Relaxed structures from a DFT study of these cases:
- MoO2Cl2 adsorbed on a full inhibitor layer of pyridine (bound by pyridine → pyridine*; 2.1 per nm²), less one molecule per cell, on amorphous SiO2 with 4.1 OH per nm²
- the reaction O-H* + MoO2Cl2 → O-MoO2Cl* + HCl at a full inhibitor layer of pyridine (bound by pyridine → pyridine*; 2.1 per nm²), less one molecule per cell, on amorphous SiO2 with 4.1 OH per nm²
- the reaction O-H* + MoO2Cl2 → O-MoO2Cl* + HCl at a full inhibitor layer of pyridine (bound by pyridine → pyridine*; 2.1 per nm²) on amorphous SiO2 with 4.1 OH per nm²
- MoO2Cl2 adsorbed on a full inhibitor layer of pyridine (bound by pyridine → pyridine*; 2.1 per nm²) on amorphous SiO2 with 4.1 OH per nm²

They can include metastable forms and reference structures, such as a clean host or a free molecule. Learned potentials proposed many of the starting structures, and made any amorphous part.

A slab (C15Cl2H27MoN3O62Si29), relaxed in r2SCAN+rVV10 with the first 34 atoms held:
139
Lattice="12.0481 0 0 -0.1842 12.0409 0 0 0 27.5" pbc="T T F"
H 6.495 8.504 6
H 1.397 2.37 6.221
H 5.891 4.253 6.189
H 11.44 11.547 6.235
O 0.269 11.591 6.618
O 0.771 2.226 6.933
O 8.161 3.645 7.092
H 10.633 4.226 7.212
Si 6.606 3.958 7.436
Si 6.571 8.685 7.449
Si 0.771 0.764 7.654
O 7.192 10.182 7.743
H 2.94 4.14 7.884
Si 9.444 3.98 8.027
O 5.941 2.668 8.148
O 7.549 7.546 8.092
O 5.076 8.57 8.086
O 2.237 0.405 8.21
O 6.488 5.182 8.481
O 9.145 0.083 8.704
O 11.695 0.874 8.784
O 9.067 5.368 8.81
O 3.884 10.753 8.875
O 9.703 2.679 8.951
Si 7.654 6.183 8.968
Si 7.948 10.878 9
Si 3.326 0.06 9.347
Si 10.2 1.178 9.301
Si 4.285 9.267 9.312
O 8.806 9.659 9.647
O 2.968 8.441 9.835
O 6.863 11.426 10.101
O 5.329 9.28 10.562
O 2.308 11.819 10.685
Si 3.016 4.296 9.33
O 3.027 5.892 9.464
O 4.472 1.162 9.661
Si 5.367 2.512 9.669
O 4.382 3.741 9.99
O 1.8 3.601 10.149
O 7.307 6.419 10.533
Si 2.855 7.022 10.574
O 6.531 2.622 10.807
O 10.345 1.095 10.902
Si 9.203 9.463 11.209
O 1.408 6.789 11.272
O 11.721 3.282 11.548
O 10.695 9.977 11.475
O 4.13 7.039 11.59
Si 1.288 3.319 11.662
O 9.004 7.945 11.698
Si 7.112 11.466 11.719
O 9.038 3.167 11.805
Si 10.454 2.353 11.924
Si 4.959 8.413 11.917
O 7.952 0.85 12.045
Si 7.602 2.42 12.012
Si 7.651 7.087 11.957
Si 1.995 0.291 12.128
O 8.195 10.35 12.091
O 1.942 1.924 12.21
O 0.322 11.79 12.329
O 6.404 7.999 12.495
O 1.691 4.578 12.638
Si 1.177 6.126 12.738
Si 11.431 10.572 12.78
O 5.891 11.279 12.769
O 3.967 9.273 12.857
O 7.933 6.046 13.157
O 11.712 6.162 13.332
O 0.255 9.321 13.322
O 2.736 11.64 13.27
O 10.758 1.805 13.403
O 7.094 2.742 13.52
O 1.967 7.177 13.712
O 10.398 11.212 13.862
Si 3.357 10.298 13.955
Si 1.171 8.464 14.345
Si 5.977 11.233 14.426
Si 10.326 0.667 14.473
Si 8.259 6.452 14.706
O 9.705 7.213 14.723
O 8.785 0.998 14.817
Si 11.194 6.601 14.83
H 3.434 1.726 14.933
Si 7.4 1.843 14.867
O 2.277 9.502 14.883
O 7.107 10.207 14.916
O 4.53 10.734 14.947
O 6.27 0.698 15
H 7.028 8.309 15.086
H 5.116 3.547 15.243
C 3.135 2.709 15.278
H 1.033 2.229 15.391
O 7.124 7.379 15.371
O 0.139 7.784 15.407
C 1.801 2.982 15.535
C 4.07 3.72 15.455
O 8.424 5.095 15.596
H 7.771 10.43 15.674
O 11.252 0.757 15.792
H 9.362 4.927 15.833
O 11.123 5.339 15.829
H -0.069 4.76 15.929
C 3.644 4.96 15.913
H 7.633 3.694 16.03
N 1.387 4.176 15.975
H 4.341 5.778 16.049
H 10.024 9.185 16.046
O 7.288 2.784 16.163
C 2.296 5.138 16.171
H 11.018 1.452 16.428
H 1.911 6.084 16.538
C 9.929 9.914 16.842
N 8.806 10.639 16.841
O 10.567 2.882 17.464
H 7.906 0.103 17.735
H 11.822 9.478 17.741
C 10.924 10.081 17.793
C 8.64 11.567 17.787
H 8.333 8.114 18.247
H 6.121 6.955 18.302
C 7.04 6.398 18.435
C 8.265 7.046 18.403
C 9.424 6.306 18.548
H 10.399 6.772 18.517
H 6.095 4.462 18.622
C 7.019 5.023 18.612
N 9.406 4.977 18.728
C 8.218 4.349 18.753
C 10.748 11.045 18.776
C 9.581 11.8 18.777
H 8.241 3.275 18.874
Mo 11.198 3.523 18.91
Cl 1.098 2.316 19.055
Cl 0.33 5.506 19.201
H 9.595 0.525 19.523
H 11.51 11.215 19.526
O 10.336 2.891 20.211

A slab (C15Cl2H27MoN3O62Si29), relaxed in r2SCAN+rVV10 with the first 34 atoms held:
139
Lattice="12.0481 0 0 -0.1842 12.0409 0 0 0 27.5" pbc="T T F"
H 6.495 8.504 6
H 1.397 2.37 6.221
H 5.891 4.253 6.189
H 11.44 11.547 6.235
O 0.269 11.591 6.618
O 0.771 2.226 6.933
O 8.161 3.645 7.092
H 10.633 4.226 7.212
Si 6.606 3.958 7.436
Si 6.571 8.685 7.449
Si 0.771 0.764 7.654
O 7.192 10.182 7.743
H 2.94 4.14 7.884
Si 9.444 3.98 8.027
O 5.941 2.668 8.148
O 7.549 7.546 8.092
O 5.076 8.57 8.086
O 2.237 0.405 8.21
O 6.488 5.182 8.481
O 9.145 0.083 8.704
O 11.695 0.874 8.784
O 9.067 5.368 8.81
O 3.884 10.753 8.875
O 9.703 2.679 8.951
Si 7.654 6.183 8.968
Si 7.948 10.878 9
Si 3.326 0.06 9.347
Si 10.2 1.178 9.301
Si 4.285 9.267 9.312
O 8.806 9.659 9.647
O 2.968 8.441 9.835
O 6.863 11.426 10.101
O 5.329 9.28 10.562
O 2.308 11.819 10.685
Si 3.025 4.293 9.328
O 3.042 5.89 9.454
O 4.472 1.16 9.66
Si 5.369 2.508 9.666
O 4.388 3.738 9.994
O 1.807 3.596 10.143
O 7.312 6.415 10.542
Si 2.854 7.017 10.563
O 6.543 2.607 10.792
O 10.346 1.097 10.904
O 1.399 6.771 11.241
Si 9.207 9.466 11.209
O 11.726 3.281 11.542
O 10.695 9.982 11.49
O 4.125 7.035 11.585
Si 1.294 3.318 11.655
O 9.002 7.948 11.703
Si 7.113 11.464 11.715
O 9.039 3.165 11.807
Si 10.459 2.355 11.929
Si 4.944 8.414 11.912
Si 7.605 2.413 12.005
Si 7.638 7.109 11.958
Si 2 0.286 12.133
O 7.956 0.843 12.064
O 8.188 10.342 12.086
O 1.94 1.92 12.212
O 0.331 11.78 12.361
O 6.394 8.019 12.495
O 1.699 4.578 12.627
Si 1.175 6.126 12.717
O 3.944 9.281 12.831
Si 11.4 10.591 12.812
O 5.884 11.273 12.753
O 7.897 6.11 13.209
O 11.72 6.14 13.329
O 2.755 11.647 13.274
O 10.765 1.831 13.416
O 0.183 9.334 13.404
O 7.071 2.75 13.498
O 1.952 7.207 13.662
O 10.333 11.26 13.84
Si 3.363 10.292 13.95
Si 1.165 8.464 14.357
Si 5.997 11.208 14.405
Si 10.328 0.708 14.511
Si 8.304 6.522 14.724
O 9.759 7.225 14.716
H 0.812 2.522 14.781
Si 11.232 6.567 14.841
O 8.803 1.116 14.884
Si 7.364 1.873 14.854
O 2.273 9.512 14.875
O 7.166 10.202 14.859
O 4.557 10.695 14.937
O 6.298 0.668 14.991
H 2.938 1.261 15.112
H 7.223 8.559 15.057
Cl 4.52 6.781 15.306
C 1.596 2.904 15.424
O 7.276 7.615 15.409
O 0.188 7.73 15.433
C 2.775 2.201 15.622
O 8.355 5.193 15.653
H 7.846 10.441 15.656
O 11.283 0.724 15.791
O 11.124 5.296 15.817
H -0.036 4.752 15.921
H 9.27 4.999 15.949
H 10.098 9.262 15.898
H 7.422 3.76 16.005
N 1.35 4.073 16.023
O 7.144 2.831 16.132
C 3.732 2.731 16.476
H 11.179 1.355 16.564
H 4.669 2.214 16.642
C 2.278 4.59 16.836
C 9.933 9.904 16.754
N 8.802 10.61 16.75
C 3.479 3.95 17.094
Mo 5.764 7.472 17.127
H 9.04 2.651 17.329
H 2.041 5.548 17.287
O 6.234 9.066 17.4
H 11.764 9.403 17.739
H 7.601 11.975 17.716
N 11.026 2.447 17.84
H 4.203 4.406 17.756
C 10.856 9.989 17.785
C 8.538 11.43 17.77
C 9.841 3.056 17.938
O 6.862 6.415 17.85
H 0.938 2.391 18.467
C -0.012 2.905 18.58
Cl 3.982 7.314 18.563
C 9.621 4.155 18.756
H 8.648 4.633 18.772
C 10.588 10.847 18.841
C 9.408 11.58 18.835
C 11.907 3.99 19.437
C 10.679 4.632 19.517
H 9.349 0.223 19.638
H 11.293 10.95 19.657
H 0.711 4.328 20.012
H 10.549 5.494 20.16

A slab (C15Cl2H27MoN3O62Si29), relaxed in r2SCAN+rVV10 with the first 34 atoms held:
139
Lattice="12.0481 0 0 -0.1842 12.0409 0 0 0 27.5" pbc="T T F"
H 6.495 8.504 6
H 1.397 2.37 6.221
H 5.891 4.253 6.189
H 11.44 11.547 6.235
O 0.269 11.591 6.618
O 0.771 2.226 6.933
O 8.161 3.645 7.092
H 10.633 4.226 7.212
Si 6.606 3.958 7.436
Si 6.571 8.685 7.449
Si 0.771 0.764 7.654
O 7.192 10.182 7.743
H 2.94 4.14 7.884
Si 9.444 3.98 8.027
O 5.941 2.668 8.148
O 7.549 7.546 8.092
O 5.076 8.57 8.086
O 2.237 0.405 8.21
O 6.488 5.182 8.481
O 9.145 0.083 8.704
O 11.695 0.874 8.784
O 9.067 5.368 8.81
O 3.884 10.753 8.875
O 9.703 2.679 8.951
Si 7.654 6.183 8.968
Si 7.948 10.878 9
Si 3.326 0.06 9.347
Si 10.2 1.178 9.301
Si 4.285 9.267 9.312
O 8.806 9.659 9.647
O 2.968 8.441 9.835
O 6.863 11.426 10.101
O 5.329 9.28 10.562
O 2.308 11.819 10.685
Si 3.016 4.295 9.33
O 3.024 5.89 9.466
O 4.472 1.162 9.662
Si 5.367 2.512 9.668
O 4.381 3.741 9.991
O 1.801 3.598 10.151
O 7.306 6.419 10.533
Si 2.857 7.022 10.574
O 6.532 2.623 10.805
O 10.345 1.093 10.902
Si 9.202 9.462 11.209
O 1.413 6.792 11.277
O 10.696 9.97 11.474
O 11.722 3.278 11.553
O 4.133 7.04 11.588
Si 1.289 3.317 11.664
O 9.003 7.945 11.7
Si 7.113 11.468 11.718
O 9.041 3.168 11.804
Si 10.454 2.35 11.926
Si 4.961 8.413 11.917
O 7.953 0.851 12.042
Si 7.604 2.422 12.008
Si 7.65 7.087 11.956
Si 1.994 0.289 12.128
O 8.195 10.351 12.091
O 1.943 1.922 12.216
O 0.319 11.79 12.327
O 6.406 8.001 12.496
O 1.689 4.575 12.641
Si 1.178 6.124 12.74
Si 11.436 10.566 12.777
O 5.893 11.286 12.772
O 3.97 9.272 12.86
O 7.928 6.045 13.157
O 11.709 6.172 13.32
O 0.266 9.318 13.318
O 2.728 11.633 13.272
O 10.751 1.8 13.406
O 7.098 2.744 13.517
O 1.969 7.165 13.724
O 10.4 11.201 13.861
Si 3.355 10.295 13.956
Si 1.173 8.458 14.347
Si 5.971 11.243 14.428
Si 10.318 0.654 14.469
Si 8.255 6.452 14.705
O 9.7 7.217 14.717
O 8.776 0.98 14.809
Si 11.188 6.605 14.819
Si 7.401 1.843 14.859
O 2.28 9.496 14.888
O 7.099 10.216 14.924
O 4.523 10.744 14.948
O 6.261 0.708 15.006
H 7.021 8.305 15.088
H 3.304 1.498 15.251
H 0.923 2.251 15.258
O 7.124 7.378 15.377
O 0.133 7.785 15.404
C 3.047 2.506 15.551
C 1.724 2.92 15.552
O 8.429 5.097 15.598
H 7.757 10.442 15.683
O 11.236 0.743 15.795
H 9.372 4.925 15.813
O 11.124 5.335 15.806
C 4.028 3.409 15.938
N 1.361 4.151 15.927
H -0.057 4.754 15.867
H 5.07 3.117 15.962
H 7.649 3.698 16.016
H 9.982 9.172 16.016
O 7.313 2.784 16.159
C 3.653 4.696 16.303
C 2.308 5.022 16.291
H 11.009 1.445 16.425
H 4.391 5.439 16.58
H 1.959 6.008 16.581
C 9.916 9.893 16.823
N 8.807 10.638 16.852
O 10.585 2.898 17.457
H 11.819 9.414 17.677
H 7.953 0.114 17.782
C 10.934 10.033 17.754
C 8.676 11.558 17.811
H 8.292 8.098 18.2
H 6.087 6.934 18.324
C 7.01 6.381 18.449
C 8.231 7.033 18.382
C 9.395 6.3 18.522
H 10.367 6.77 18.463
H 6.076 4.446 18.694
C 6.999 5.01 18.652
N 9.386 4.976 18.73
C 8.203 4.343 18.785
C 10.794 10.987 18.752
C 9.642 11.764 18.784
H 8.233 3.272 18.927
Mo 11.198 3.542 18.908
Cl 1.124 2.379 19.051
Cl 0.295 5.543 19.22
H 9.685 0.485 19.54
H 11.574 11.136 19.488
O 10.345 2.885 20.203

A slab (C15H27N3O60Si29), relaxed in r2SCAN+rVV10 with the first 34 atoms held:
134
Lattice="12.0481 0 0 -0.1842 12.0409 0 0 0 27.5" pbc="T T F"
H 6.495 8.504 6
H 1.397 2.37 6.221
H 5.891 4.253 6.189
H 11.44 11.547 6.235
O 0.269 11.591 6.618
O 0.771 2.226 6.933
O 8.161 3.645 7.092
H 10.633 4.226 7.212
Si 6.606 3.958 7.436
Si 6.571 8.685 7.449
Si 0.771 0.764 7.654
O 7.192 10.182 7.743
H 2.94 4.14 7.884
Si 9.444 3.98 8.027
O 5.941 2.668 8.148
O 7.549 7.546 8.092
O 5.076 8.57 8.086
O 2.237 0.405 8.21
O 6.488 5.182 8.481
O 9.145 0.083 8.704
O 11.695 0.874 8.784
O 9.067 5.368 8.81
O 3.884 10.753 8.875
O 9.703 2.679 8.951
Si 7.654 6.183 8.968
Si 7.948 10.878 9
Si 3.326 0.06 9.347
Si 10.2 1.178 9.301
Si 4.285 9.267 9.312
O 8.806 9.659 9.647
O 2.968 8.441 9.835
O 6.863 11.426 10.101
O 5.329 9.28 10.562
O 2.308 11.819 10.685
Si 3.023 4.295 9.327
O 3.039 5.891 9.461
O 4.472 1.161 9.661
Si 5.368 2.509 9.668
O 4.385 3.738 9.994
O 1.801 3.601 10.138
O 7.31 6.413 10.537
Si 2.853 7.021 10.567
O 6.532 2.61 10.808
O 10.343 1.095 10.903
O 1.396 6.786 11.245
Si 9.196 9.46 11.211
O 11.718 3.287 11.532
O 10.683 9.983 11.483
Si 1.284 3.323 11.649
O 4.12 7.041 11.593
O 9.001 7.942 11.704
Si 7.108 11.465 11.718
O 9.037 3.167 11.796
Si 10.455 2.358 11.922
Si 4.955 8.412 11.916
Si 7.607 2.415 12.01
Si 7.649 7.082 11.963
Si 1.986 0.292 12.123
O 7.953 0.843 12.064
O 8.178 10.338 12.09
O 1.935 1.927 12.201
O 0.312 11.795 12.329
O 6.397 7.99 12.496
O 1.688 4.586 12.619
Si 1.167 6.133 12.715
Si 11.404 10.594 12.791
O 5.879 11.283 12.759
O 3.969 9.278 12.858
O 7.931 6.048 13.173
O 11.708 6.157 13.32
O 2.726 11.644 13.268
O 10.759 1.833 13.407
O 0.215 9.342 13.356
O 7.103 2.75 13.518
O 1.953 7.201 13.674
O 10.361 11.25 13.85
Si 3.352 10.303 13.951
Si 1.157 8.471 14.338
Si 5.973 11.233 14.414
Si 10.356 0.703 14.503
H 3.554 1.846 14.668
Si 8.256 6.461 14.721
O 9.719 7.185 14.74
H 5.196 3.72 14.847
Si 11.207 6.576 14.83
O 8.824 1.07 14.886
Si 7.405 1.858 14.87
O 2.272 9.502 14.877
O 7.101 10.203 14.899
O 4.522 10.752 14.943
O 6.297 0.693 14.988
C 3.255 2.815 15.045
H 7.032 8.328 15.096
C 4.169 3.855 15.157
H 1.176 2.277 15.293
C 1.934 3.047 15.398
O 7.133 7.399 15.381
O 0.153 7.759 15.407
O 8.396 5.112 15.635
C 3.745 5.074 15.666
H 7.752 10.434 15.666
O 11.329 0.75 15.774
O 11.159 5.301 15.817
H 4.427 5.909 15.769
N 1.515 4.228 15.872
H -0.02 4.765 15.911
H 9.328 4.932 15.871
H 7.543 3.731 16.02
C 2.412 5.209 16.021
H 9.951 9.171 15.96
O 7.229 2.81 16.156
H 2.029 6.144 16.417
H 11.225 1.404 16.525
C 9.885 9.868 16.786
N 8.789 10.628 16.827
H 9.091 2.677 17.436
H 11.769 9.333 17.646
C 10.893 9.963 17.733
H 7.937 0.08 17.796
N 11.121 2.542 17.775
C 8.655 11.516 17.814
C 9.929 3.114 17.971
H 1.08 2.559 18.227
C 0.129 3.046 18.416
C 9.748 4.213 18.797
C 10.752 10.885 18.76
C 9.611 11.676 18.803
H 8.764 4.652 18.902
C 0.042 4.137 19.268
C 10.853 4.737 19.454
H 11.525 10.995 19.511
H 9.652 0.374 19.581
H 0.93 4.513 19.758
H 10.752 5.602 20.099

A slab (C15H27N3O60Si29), relaxed in r2SCAN+rVV10 with the first 34 atoms held:
134
Lattice="12.0481 0 0 -0.1842 12.0409 0 0 0 27.5" pbc="T T F"
H 6.495 8.504 6
H 1.397 2.37 6.221
H 5.891 4.253 6.189
H 11.44 11.547 6.235
O 0.269 11.591 6.618
O 0.771 2.226 6.933
O 8.161 3.645 7.092
H 10.633 4.226 7.212
Si 6.606 3.958 7.436
Si 6.571 8.685 7.449
Si 0.771 0.764 7.654
O 7.192 10.182 7.743
H 2.94 4.14 7.884
Si 9.444 3.98 8.027
O 5.941 2.668 8.148
O 7.549 7.546 8.092
O 5.076 8.57 8.086
O 2.237 0.405 8.21
O 6.488 5.182 8.481
O 9.145 0.083 8.704
O 11.695 0.874 8.784
O 9.067 5.368 8.81
O 3.884 10.753 8.875
O 9.703 2.679 8.951
Si 7.654 6.183 8.968
Si 7.948 10.878 9
Si 3.326 0.06 9.347
Si 10.2 1.178 9.301
Si 4.285 9.267 9.312
O 8.806 9.659 9.647
O 2.968 8.441 9.835
O 6.863 11.426 10.101
O 5.329 9.28 10.562
O 2.308 11.819 10.685
Si 3.022 4.294 9.329
O 3.031 5.889 9.466
O 4.472 1.161 9.661
Si 5.369 2.509 9.668
O 4.386 3.739 9.993
O 1.804 3.595 10.144
O 7.308 6.412 10.536
Si 2.856 7.022 10.571
O 6.538 2.613 10.801
O 10.346 1.091 10.903
Si 9.197 9.457 11.21
O 1.406 6.793 11.263
O 11.723 3.277 11.543
O 10.689 9.969 11.479
O 4.126 7.042 11.592
Si 1.289 3.317 11.656
O 9 7.939 11.7
Si 7.111 11.467 11.718
O 9.046 3.165 11.797
Si 10.459 2.348 11.927
Si 4.959 8.413 11.917
Si 7.611 2.417 12.002
Si 7.648 7.082 11.961
Si 1.985 0.288 12.125
O 7.959 0.846 12.055
O 8.181 10.34 12.09
O 1.939 1.922 12.212
O 0.31 11.792 12.324
O 6.403 7.998 12.494
O 1.687 4.581 12.627
Si 1.17 6.129 12.726
Si 11.416 10.577 12.784
O 5.881 11.297 12.762
O 3.975 9.277 12.864
O 7.921 6.051 13.176
O 11.701 6.174 13.307
O 0.245 9.333 13.339
O 2.717 11.632 13.271
O 10.761 1.814 13.412
O 7.107 2.753 13.508
O 1.959 7.173 13.707
O 10.367 11.223 13.844
Si 3.352 10.298 13.956
Si 1.165 8.461 14.345
Si 5.967 11.253 14.417
Si 10.347 0.673 14.495
Si 8.242 6.485 14.72
O 9.7 7.223 14.715
Si 11.182 6.598 14.81
O 8.811 1.038 14.862
Si 7.412 1.861 14.853
O 2.28 9.492 14.887
O 7.096 10.227 14.903
O 4.516 10.768 14.945
O 6.283 0.716 14.998
H 3.307 1.503 15.134
H 0.939 2.298 15.059
H 7.021 8.353 15.092
C 1.738 2.942 15.41
O 7.124 7.426 15.382
O 0.137 7.767 15.403
C 3.052 2.503 15.461
O 8.395 5.148 15.65
H 7.746 10.45 15.674
O 11.306 0.71 15.777
N 1.379 4.166 15.81
H -0.061 4.748 15.814
O 11.114 5.315 15.783
C 4.028 3.374 15.928
H 9.338 4.971 15.856
H 5.062 3.062 15.993
H 7.585 3.75 15.983
H 9.931 9.161 15.996
O 7.284 2.825 16.139
C 2.322 5.006 16.249
C 3.659 4.655 16.319
H 11.227 1.371 16.522
H 1.975 5.99 16.55
H 4.394 5.37 16.665
C 9.864 9.865 16.816
N 8.774 10.635 16.839
H 9.148 2.729 17.407
H 11.734 9.322 17.699
H 7.928 0.108 17.781
N 11.164 2.517 17.779
C 10.863 9.96 17.773
C 8.639 11.534 17.816
C 9.992 3.131 17.959
H 1.115 2.455 18.263
C 0.179 2.975 18.441
C 9.839 4.233 18.788
C 10.719 10.892 18.789
C 9.586 11.694 18.814
H 8.872 4.711 18.874
C 0.119 4.063 19.3
C 10.95 4.709 19.468
H 11.485 11.002 19.548
H 9.626 0.401 19.583
H 1.012 4.4 19.81
H 10.871 5.574 20.115

A slab (C15Cl2H27MoN3O62Si29), relaxed in r2SCAN+rVV10 with the first 34 atoms held:
139
Lattice="12.0481 0 0 -0.1842 12.0409 0 0 0 27.5" pbc="T T F"
H 6.495 8.504 6
H 1.397 2.37 6.221
H 5.891 4.253 6.189
H 11.44 11.547 6.235
O 0.269 11.591 6.618
O 0.771 2.226 6.933
O 8.161 3.645 7.092
H 10.633 4.226 7.212
Si 6.606 3.958 7.436
Si 6.571 8.685 7.449
Si 0.771 0.764 7.654
O 7.192 10.182 7.743
H 2.94 4.14 7.884
Si 9.444 3.98 8.027
O 5.941 2.668 8.148
O 7.549 7.546 8.092
O 5.076 8.57 8.086
O 2.237 0.405 8.21
O 6.488 5.182 8.481
O 9.145 0.083 8.704
O 11.695 0.874 8.784
O 9.067 5.368 8.81
O 3.884 10.753 8.875
O 9.703 2.679 8.951
Si 7.654 6.183 8.968
Si 7.948 10.878 9
Si 3.326 0.06 9.347
Si 10.2 1.178 9.301
Si 4.285 9.267 9.312
O 8.806 9.659 9.647
O 2.968 8.441 9.835
O 6.863 11.426 10.101
O 5.329 9.28 10.562
O 2.308 11.819 10.685
Si 3.018 4.293 9.327
O 3.023 5.889 9.457
O 4.473 1.163 9.662
Si 5.367 2.512 9.673
O 4.386 3.745 9.992
O 1.805 3.583 10.134
O 7.315 6.418 10.535
Si 2.842 7.019 10.565
O 6.51 2.615 10.845
O 10.319 1.087 10.905
O 1.38 6.786 11.235
Si 9.217 9.468 11.203
O 11.717 3.267 11.517
O 10.708 9.983 11.458
Si 1.283 3.315 11.647
O 4.118 7.03 11.582
O 9.01 7.954 11.706
Si 7.105 11.448 11.716
O 9.026 3.161 11.786
Si 10.448 2.353 11.92
Si 4.947 8.405 11.91
Si 7.601 2.417 12.033
Si 7.656 7.097 11.953
Si 1.997 0.29 12.132
O 7.903 0.839 12.117
O 8.207 10.353 12.081
O 1.944 1.927 12.212
O 0.321 11.798 12.343
O 6.394 7.985 12.488
O 1.677 4.588 12.604
Si 1.148 6.134 12.708
O 5.874 11.198 12.737
O 3.945 9.257 12.846
Si 11.399 10.598 12.784
O 7.96 6.06 13.156
O 11.7 6.14 13.338
O 2.747 11.64 13.269
O 10.732 1.845 13.408
O 0.188 9.346 13.374
O 7.165 2.766 13.579
O 1.936 7.211 13.652
O 10.315 11.256 13.797
Si 3.349 10.286 13.949
H 4.093 2.392 14.316
Si 1.139 8.468 14.341
H 5.523 4.441 14.353
Si 5.992 11.142 14.389
Si 10.398 0.695 14.505
Si 8.25 6.472 14.709
C 3.757 3.302 14.798
C 4.556 4.439 14.842
O 6.331 0.623 14.911
Si 7.434 1.778 14.869
Si 11.281 6.481 14.901
O 9.759 7.012 14.888
O 2.26 9.5 14.872
O 7.139 10.15 14.881
O 4.542 10.689 14.936
O 8.878 1.082 14.972
H 7.118 8.433 15.067
H 1.807 2.52 15.288
O 7.179 7.485 15.325
C 2.486 3.365 15.35
H 7.582 4.372 15.385
O 0.162 7.748 15.419
C 4.086 5.57 15.494
O 8.199 5.087 15.586
H 4.688 6.469 15.564
O 11.438 0.652 15.697
H 7.844 10.346 15.668
N 2.009 4.463 15.949
O 11.439 5.217 15.87
H 10.128 9.165 15.919
H 0.314 4.849 15.999
C 2.811 5.529 16.039
O 7.155 2.716 16.186
H 11.652 1.303 16.453
H 2.394 6.394 16.545
C 9.976 9.858 16.735
N 8.813 10.512 16.746
H 8.385 4.96 17.012
O 4.999 1.514 17.506
H 1.834 0.824 17.607
N 0.222 2.105 17.664
H 11.872 9.507 17.657
C 10.942 10.058 17.709
C 8.566 11.387 17.724
H 7.599 11.875 17.697
Mo 6.226 2.611 17.846
H 10.753 3.487 17.827
C 1.416 1.695 18.102
C 11.713 3.181 18.222
Cl 8.377 4.66 18.364
Cl 5.029 4.347 18.695
C 10.692 10.981 18.714
C 9.48 11.66 18.725
O 7.134 1.846 19.038
C 2.1 2.344 19.116
C 0.28 3.892 19.242
H 3.069 1.982 19.431
H 9.423 0.35 19.485
H 11.434 11.174 19.48
C 1.52 3.466 19.694
H 11.838 4.764 19.657
H 2.035 4.004 20.482

A slab (C15ClH26MoN3O62Si29), relaxed in r2SCAN+rVV10 with the first 34 atoms held:
137
Lattice="12.0481 0 0 -0.1842 12.0409 0 0 0 27.5" pbc="T T F"
H 6.495 8.504 6
H 1.397 2.37 6.221
H 5.891 4.253 6.189
H 11.44 11.547 6.235
O 0.269 11.591 6.618
O 0.771 2.226 6.933
O 8.161 3.645 7.092
H 10.633 4.226 7.212
Si 6.606 3.958 7.436
Si 6.571 8.685 7.449
Si 0.771 0.764 7.654
O 7.192 10.182 7.743
H 2.94 4.14 7.884
Si 9.444 3.98 8.027
O 5.941 2.668 8.148
O 7.549 7.546 8.092
O 5.076 8.57 8.086
O 2.237 0.405 8.21
O 6.488 5.182 8.481
O 9.145 0.083 8.704
O 11.695 0.874 8.784
O 9.067 5.368 8.81
O 3.884 10.753 8.875
O 9.703 2.679 8.951
Si 7.654 6.183 8.968
Si 7.948 10.878 9
Si 3.326 0.06 9.347
Si 10.2 1.178 9.301
Si 4.285 9.267 9.312
O 8.806 9.659 9.647
O 2.968 8.441 9.835
O 6.863 11.426 10.101
O 5.329 9.28 10.562
O 2.308 11.819 10.685
Si 3.023 4.295 9.324
O 3.037 5.889 9.457
O 4.472 1.161 9.659
Si 5.366 2.509 9.668
O 4.384 3.739 9.994
O 1.8 3.592 10.123
O 7.314 6.41 10.538
Si 2.85 7.021 10.562
O 6.523 2.605 10.816
O 10.322 1.092 10.905
O 1.383 6.801 11.22
Si 9.2 9.454 11.209
O 11.703 3.285 11.494
O 10.687 9.981 11.474
Si 1.268 3.327 11.63
O 4.116 7.036 11.588
O 9.001 7.938 11.708
Si 7.104 11.449 11.717
O 9.019 3.159 11.803
Si 10.446 2.362 11.915
Si 4.954 8.406 11.916
Si 7.59 2.411 12.022
Si 7.653 7.07 11.97
Si 1.98 0.298 12.122
O 7.919 0.836 12.101
O 8.187 10.336 12.086
O 1.926 1.937 12.2
O 0.303 11.809 12.323
O 6.394 7.972 12.499
O 1.652 4.603 12.588
Si 1.14 6.154 12.689
O 5.873 11.218 12.744
Si 11.385 10.614 12.785
O 3.958 9.268 12.853
O 7.945 6.021 13.167
O 11.68 6.194 13.285
O 2.721 11.645 13.265
O 10.774 1.865 13.403
O 0.194 9.373 13.373
O 7.087 2.755 13.535
O 1.928 7.218 13.65
O 10.313 11.285 13.807
Si 3.344 10.3 13.944
Si 1.141 8.484 14.333
H 4.015 2.49 14.399
Si 5.982 11.158 14.397
Si 10.384 0.731 14.498
Si 8.27 6.384 14.73
Si 7.408 1.826 14.846
Si 11.214 6.577 14.817
O 9.71 7.15 14.767
O 6.346 0.627 14.935
O 8.871 1.155 14.931
C 3.629 3.365 14.908
H 5.496 4.43 14.948
O 2.263 9.507 14.874
O 7.087 10.117 14.899
O 4.518 10.735 14.938
H 1.597 2.639 14.968
H 7.01 8.208 15.127
C 2.281 3.44 15.231
C 4.449 4.439 15.226
O 7.116 7.276 15.4
O 0.142 7.767 15.401
O 8.472 5.009 15.608
O 11.398 0.68 15.718
H 7.743 10.356 15.679
N 1.741 4.495 15.85
H 9.427 4.839 15.769
O 11.231 5.272 15.767
H 0.096 4.837 15.883
C 3.903 5.528 15.894
H 9.978 9.159 16.117
O 7.115 2.73 16.161
C 2.55 5.507 16.189
H 4.515 6.381 16.159
H 11.633 1.301 16.465
H 2.075 6.342 16.696
N 8.729 10.636 16.815
H 1.743 0.379 16.898
C 9.863 9.933 16.866
C 1.768 1.252 17.543
H 7.779 0.114 17.627
N 0.615 1.92 17.659
Mo 7.755 3.612 17.667
C 8.533 11.614 17.704
O 9.439 3.559 17.774
H 11.751 9.586 17.809
C 10.845 10.18 17.812
H 3.852 1.085 18.028
C 2.938 1.648 18.174
Cl 6.885 5.623 18.271
C 0.589 3.009 18.432
H 11.686 3.527 18.487
C 10.646 11.203 18.727
C 9.467 11.937 18.674
O 7.221 2.619 18.921
C 2.908 2.786 18.97
C 1.709 3.471 19.109
H 9.454 0.709 19.361
H 3.807 3.132 19.467
H 11.402 11.436 19.467
H 1.641 4.364 19.718
